Relaxed surfaces of Ni3Mn2Bi4 (P42/m)

Miller indices refer to the conventional cell with roughly a = 9.8 Å, c = 4.0 Å. A slab's termination, or an adsorbate's site, needn't be the most stable one. Unless it was free, the lattice is the bulk crystal's, which may come from another functional.

A (110) slab (16 Bi, 8 Mn and 12 Ni atoms, net moment 35 μB), relaxed in r2SCAN:
36
Lattice="4.0452 0 0 0 13.6818 0 0 0 26.4013" pbc="T T F"
Bi 2.023 10.898 7.194
Bi 0 4.605 7.55
Ni 0 9.41 8.072
Bi 2.023 7.718 8.166
Mn 2.023 2.686 8.361
Bi 0 0.644 8.701
Ni 2.023 5.012 9.257
Mn 0 11.508 9.269
Ni 2.023 10.037 9.8
Ni 0 3.167 9.889
Mn 0 8.524 10.322
Ni 2.023 1.348 10.444
Bi 0 5.725 10.858
Bi 2.023 12.366 11.212
Mn 2.023 3.676 11.393
Ni 0 10.646 11.678
Bi 0 1.684 12.22
Bi 2.023 8.914 12.347
Bi 2.023 4.768 14.054
Bi 0 11.998 14.182
Ni 0 3.036 14.724
Mn 2.023 10.006 15.008
Bi 2.023 1.316 15.19
Bi 0 7.956 15.543
Ni 2.023 12.334 15.957
Mn 0 5.158 16.079
Ni 0 10.515 16.512
Ni 2.023 3.645 16.602
Mn 0 2.174 17.132
Ni 2.023 8.67 17.145
Bi 0 13.038 17.7
Mn 2.023 10.996 18.041
Bi 2.023 5.963 18.235
Ni 0 4.271 18.329
Bi 0 9.077 18.851
Bi 2.023 2.784 19.207

A (100) slab (16 Bi, 8 Mn and 12 Ni atoms, net moment 35.3 μB), relaxed in r2SCAN with the first 21 atoms held:
36
Lattice="4.0452 0 0 0 9.6745 0 0 0 34.3108" pbc="T T F"
Bi 2.023 9.102 11.953
Bi 0 5.832 12.454
Ni 0 0.921 12.97
Bi 2.023 2.612 13.685
Mn 0 8.287 13.953
Ni 2.023 0 14.679
Mn 0 1.387 15.406
Bi 2.023 7.062 15.674
Ni 0 8.753 16.389
Bi 0 3.843 16.904
Bi 2.023 0.573 17.406
Mn 2.023 5.564 18.129
Ni 2.023 3.128 18.596
Bi 0 7.564 18.944
Ni 0 4.837 19.517
Bi 0 2.11 20.089
Ni 2.023 6.547 20.438
Mn 2.023 4.111 20.904
Bi 2.023 9.102 21.627
Bi 0 5.832 22.129
Ni 0 0.921 22.644
Bi 0 3.743 7.348
Mn 2.023 5.578 8.455
Ni 2.023 3.236 9.006
Bi 0 7.489 9.262
Ni 0 4.837 9.884
Bi 0 2.015 10.228
Ni 2.023 6.549 10.779
Mn 2.023 4.068 11.273
Bi 2.023 2.651 23.401
Mn 0 8.266 23.612
Ni 2.023 9.662 24.309
Mn 0 1.443 25.085
Bi 2.023 7.248 25.617
Ni 0 8.869 25.951
Bi 2.023 0.444 27.074

A (001) slab (24 Bi, 12 Mn and 18 Ni atoms, net moment 52.9 μB), relaxed in r2SCAN:
54
Lattice="9.6745 0 0 0 9.6745 0 0 0 24.573" pbc="T T F"
Bi 8.844 2.351 7.242
Bi 0.831 7.323 7.242
Mn 4.096 1.241 7.37
Bi 2.404 3.747 7.38
Bi 7.271 5.928 7.38
Mn 5.579 8.433 7.37
Ni 0 4.837 7.554
Ni 6.553 1.067 7.947
Ni 3.121 8.607 7.947
Bi 1.805 0.705 9.228
Bi 7.87 8.969 9.228
Bi 5.539 2.972 9.317
Bi 4.136 6.703 9.317
Ni 4.837 0 9.355
Ni 0.798 3.158 9.386
Mn 8.119 4.078 9.378
Mn 1.555 5.596 9.378
Ni 8.877 6.516 9.386
Ni 6.538 0.911 11.081
Ni 3.136 8.764 11.081
Mn 4.077 1.392 11.207
Mn 5.597 8.282 11.207
Ni 0 4.837 11.346
Bi 9.044 2.132 11.373
Bi 2.562 3.81 11.373
Bi 7.113 5.865 11.373
Bi 0.631 7.543 11.373
Ni 4.837 0 13.227
Bi 2.132 0.631 13.2
Bi 5.865 2.562 13.2
Bi 3.81 7.113 13.2
Bi 7.543 9.044 13.2
Mn 8.282 4.077 13.366
Mn 1.392 5.597 13.366
Ni 0.911 3.136 13.492
Ni 8.764 6.538 13.492
Ni 6.516 0.798 15.187
Mn 4.078 1.555 15.195
Ni 0 4.837 15.218
Mn 5.596 8.119 15.195
Ni 3.158 8.877 15.187
Bi 8.969 1.805 15.345
Bi 2.972 4.136 15.256
Bi 6.703 5.539 15.256
Bi 0.705 7.87 15.345
Ni 1.067 3.121 16.626
Ni 8.607 6.553 16.626
Ni 4.837 0 17.019
Bi 5.928 2.404 17.193
Mn 8.433 4.096 17.203
Mn 1.241 5.579 17.203
Bi 3.747 7.271 17.193
Bi 2.351 0.831 17.331
Bi 7.323 8.844 17.331

A (111) slab (24 Bi, 12 Mn and 18 Ni atoms, net moment 52.7 μB), relaxed in r2SCAN with the first 20 atoms held:
54
Lattice="10.4861 0 0 1.5605 10.3694 0 0 0 24.5414" pbc="T T F"
Ni 1.325 6.389 10.347
Bi 4.955 3.117 10.712
Bi 4.6 9.982 10.851
Mn 3.573 5.616 11.057
Ni 7.365 1.827 11.294
Mn 2.232 8.406 11.532
Bi 1.205 4.041 11.737
Bi 9.775 0.536 11.877
Ni 4.48 7.633 12.241
Mn 5.305 0.67 12.274
Bi 10.092 7.252 12.26
Bi 7.893 4.291 12.482
Ni 8.995 9.801 12.751
Ni 2.122 6.34 13.035
Ni 5.735 2.878 13.319
Bi 6.837 8.388 13.589
Mn 7.865 1.64 13.796
Ni 10.251 5.046 13.829
Bi 4.638 5.427 13.811
Bi 3.395 1.774 14.194
Bi 4.884 0.39 7.309
Bi 6.776 4.392 7.257
Mn 5.318 6.825 7.778
Bi 0.48 1.611 8.038
Mn 3.941 9.773 8.043
Ni 8.905 3.073 8.061
Bi 2.739 5.577 8.286
Mn 6.777 1.969 8.716
Bi 11.766 8.639 8.653
Bi 9.512 5.509 8.843
Ni 6.068 8.841 8.974
Ni 8.931 0.77 9.361
Ni 3.788 7.72 9.588
Ni 7.324 4.167 9.881
Bi 8.411 9.682 10.011
Mn 9.49 2.956 10.368
Bi 6.305 6.675 10.476
Mn 2.054 4.233 14.416
Bi 3.098 8.509 14.507
Ni 5.796 0.483 14.763
Ni 8.49 3.921 15.02
Mn 11.217 6.962 15.075
Bi 10.479 2.375 15.186
Bi 9.737 9.459 15.395
Ni 2.982 6.079 15.772
Mn 5.255 9.842 15.934
Bi 6.437 2.952 16.061
Ni 7.328 8.407 16.091
Ni 11.022 4.765 16.216
Bi 8.755 6.125 16.367
Ni 4.263 1.793 16.581
Bi 5.11 7.186 16.924
Mn 6.089 0.198 17.208
Bi 2.755 3.872 17.223

A (320) slab (32 Bi, 16 Mn and 24 Ni atoms, net moment 70.3 μB), relaxed in r2SCAN with the first 34 atoms held:
72
Lattice="4.0452 0 0 0 34.8818 0 0 0 28.1166" pbc="T T F"
Ni 2.023 16.691 11.72
Ni 0 14.758 11.902
Ni 2.023 12.824 12.084
Ni 0 8.232 12.494
Bi 2.023 10.039 12.512
Bi 0 30.125 12.596
Bi 2.023 6.428 12.837
Bi 0 25.897 12.964
Mn 2.023 28.009 13.028
Mn 0 23.023 13.079
Ni 2.023 21.466 13.244
Mn 0 19.908 13.409
Mn 2.023 14.923 13.46
Bi 0 17.034 13.524
Bi 2.023 1.622 13.651
Bi 0 12.806 13.891
Bi 2.023 32.893 13.976
Ni 0 34.7 13.994
Ni 2.023 30.107 14.403
Ni 0 28.174 14.585
Ni 2.023 26.24 14.767
Ni 0 21.648 15.177
Bi 2.023 23.455 15.195
Bi 0 8.659 15.28
Bi 2.023 19.844 15.52
Bi 0 4.432 15.647
Mn 2.023 6.543 15.711
Mn 0 1.557 15.762
Ni 2.023 0 15.927
Mn 2.023 28.339 16.143
Mn 0 33.324 16.092
Bi 0 30.45 16.207
Bi 2.023 15.038 16.334
Bi 0 26.222 16.574
Bi 0 3.171 7.279
Mn 2.023 1.124 7.663
Bi 0 33.855 7.758
Bi 2.023 9.445 8.235
Bi 2.023 6.124 8.503
Ni 0 7.807 8.793
Ni 2.023 3.24 9.031
Ni 0 1.289 9.237
Ni 2.023 34.359 9.422
Bi 0 16.651 9.968
Bi 0 12.505 10.246
Mn 2.023 14.587 10.337
Mn 0 9.635 10.397
Ni 2.023 8.052 10.597
Mn 2.023 1.448 10.829
Bi 0 3.556 10.782
Mn 0 6.417 10.763
Bi 2.023 22.894 10.91
Bi 0 34.042 11.115
Bi 2.023 19.564 11.182
Ni 0 21.253 11.397
Bi 2.023 11.406 16.624
Ni 0 13.201 16.65
Ni 2.023 8.64 17.099
Ni 0 6.707 17.23
Ni 2.023 4.728 17.419
Ni 0 0.195 17.758
Bi 2.023 1.88 18.02
Bi 2.023 33.434 18.26
Mn 0 14.977 18.408
Ni 2.023 13.331 18.558
Mn 0 11.752 18.733
Mn 2.023 6.839 18.81
Bi 0 8.897 18.957
Bi 0 4.791 19.166
Ni 0 13.563 20.355
Bi 2.023 15.232 20.611
Bi 2.023 12.031 20.957

A (210) slab (24 Bi, 12 Mn and 18 Ni atoms, net moment 52.8 μB), relaxed in r2SCAN with the first 28 atoms held:
54
Lattice="4.0452 0 0 0 21.6327 0 0 0 29.3511" pbc="T T F"
Bi 0 10.922 11.557
Bi 0 15.163 11.717
Mn 2.023 13.009 11.883
Ni 0 6.431 13.226
Bi 2.023 4.598 13.343
Ni 2.023 11.038 13.389
Ni 0 12.98 13.448
Bi 2.023 17.738 13.429
Bi 2.023 8.221 13.468
Ni 2.023 14.921 13.508
Bi 2.023 21.361 13.554
Ni 0 19.529 13.67
Mn 2.023 12.95 15.014
Bi 0 10.797 15.18
Bi 0 15.037 15.34
Mn 0 17.904 15.582
Ni 2.023 19.469 15.612
Mn 0 21.035 15.641
Bi 0 2.269 15.883
Bi 0 6.509 16.043
Mn 2.023 4.356 16.209
Ni 0 19.41 17.553
Ni 2.023 2.385 17.716
Bi 2.023 17.578 17.669
Ni 0 4.327 17.775
Ni 2.023 6.268 17.834
Bi 2.023 9.085 17.755
Bi 2.023 21.201 17.795
Bi 0 2.028 7.406
Bi 0 19.434 7.38
Mn 2.023 21.582 7.54
Bi 2.023 4.809 9.004
Bi 2.023 8.133 9.137
Ni 2.023 19.739 9.088
Ni 0 21.558 9.129
Ni 2.023 1.878 9.155
Ni 0 6.443 9.495
Bi 0 19.217 10.729
Mn 2.023 21.521 10.729
Bi 0 1.994 10.928
Mn 0 4.834 11.287
Ni 2.023 6.475 11.32
Mn 0 8.064 11.308
Bi 2.023 12.765 17.908
Ni 0 10.881 17.981
Mn 2.023 4.303 19.35
Bi 0 2.213 19.464
Bi 0 6.341 19.705
Mn 0 9.203 19.885
Ni 2.023 10.782 19.894
Mn 0 12.431 19.943
Ni 0 10.8 21.713
Bi 2.023 9.209 22.129
Bi 2.023 12.424 22.165
